Relaxed crystal structures

Sr3CuZn3 (C2/m), relaxed in r2SCAN:
{"group": "C2/m", "cell": {"a": 11.575, "b": 4.479, "c": 15.62, "beta": 108.66}, "sites": [["Sr", "4i", 0.0235, 0, 0.3904], ["Sr", "4i", 0.1079, 0, 0.9204], ["Sr", "4i", 0.2496, 0, 0.2388], ["Cu", "4i", 0.2675, 0, 0.6074], ["Zn", "4i", 0.3166, 0, 0.4603], ["Zn", "4i", 0.408, 0, 0.9204], ["Zn", "4i", 0.4449, 0, 0.7599]]}

Er3CuGe3 (C2/m), relaxed in r2SCAN:
{"group": "C2/m", "cell": {"a": 10.465, "b": 4.194, "c": 13.678, "beta": 110.25}, "sites": [["Er", "4i", 0.0327, 0, 0.3817], ["Er", "4i", 0.0996, 0, 0.9227], ["Er", "4i", 0.2437, 0, 0.2256], ["Cu", "4i", 0.2591, 0, 0.6038], ["Ge", "4i", 0.3631, 0, 0.4535], ["Ge", "4i", 0.3742, 0, 0.9234], ["Ge", "4i", 0.4666, 0, 0.7657]]}

Sr3MgAu3 (C2/m), relaxed in r2SCAN:
{"group": "C2/m", "cell": {"a": 12.24, "b": 4.459, "c": 15.596, "beta": 110.66}, "sites": [["Sr", "4i", 0.0134, 0, 0.3786], ["Sr", "4i", 0.1025, 0, 0.922], ["Sr", "4i", 0.2369, 0, 0.2287], ["Mg", "4i", 0.2626, 0, 0.585], ["Au", "4i", 0.3723, 0, 0.4555], ["Au", "4i", 0.3878, 0, 0.9237], ["Au", "4i", 0.458, 0, 0.7604]]}

Sr3Zn3Ga (C2/m), relaxed in r2SCAN:
{"group": "C2/m", "cell": {"a": 11.235, "b": 4.657, "c": 15.825, "beta": 110.52}, "sites": [["Sr", "4i", 0.0513, 0, 0.3945], ["Sr", "4i", 0.1041, 0, 0.9206], ["Sr", "4i", 0.2677, 0, 0.2365], ["Zn", "4i", 0.3643, 0, 0.4574], ["Zn", "4i", 0.4076, 0, 0.9207], ["Zn", "4i", 0.4299, 0, 0.7635], ["Ga", "4i", 0.2466, 0, 0.6073]]}

Er3CuGa3 (C2/m), relaxed in r2SCAN:
{"group": "C2/m", "cell": {"a": 10.418, "b": 4.277, "c": 14.239, "beta": 112.76}, "sites": [["Er", "4i", 0.0148, 0, 0.2712], ["Er", "4i", 0.1792, 0, 0.5776], ["Er", "4i", 0.342, 0, 0.8851], ["Cu", "4i", 0.3565, 0, 0.107], ["Ga", "4i", 0.0904, 0, 0.9558], ["Ga", "4i", 0.3016, 0, 0.2665], ["Ga", "4i", 0.4638, 0, 0.576]]}

Nd3CuGe3 (C2/m), relaxed in r2SCAN:
{"group": "C2/m", "cell": {"a": 10.979, "b": 4.379, "c": 14.277, "beta": 110.51}, "sites": [["Nd", "4i", 0.0342, 0, 0.3832], ["Nd", "4i", 0.1009, 0, 0.9212], ["Nd", "4i", 0.2472, 0, 0.2276], ["Cu", "4i", 0.2578, 0, 0.6012], ["Ge", "4i", 0.3584, 0, 0.4556], ["Ge", "4i", 0.384, 0, 0.9246], ["Ge", "4i", 0.4573, 0, 0.7651]]}
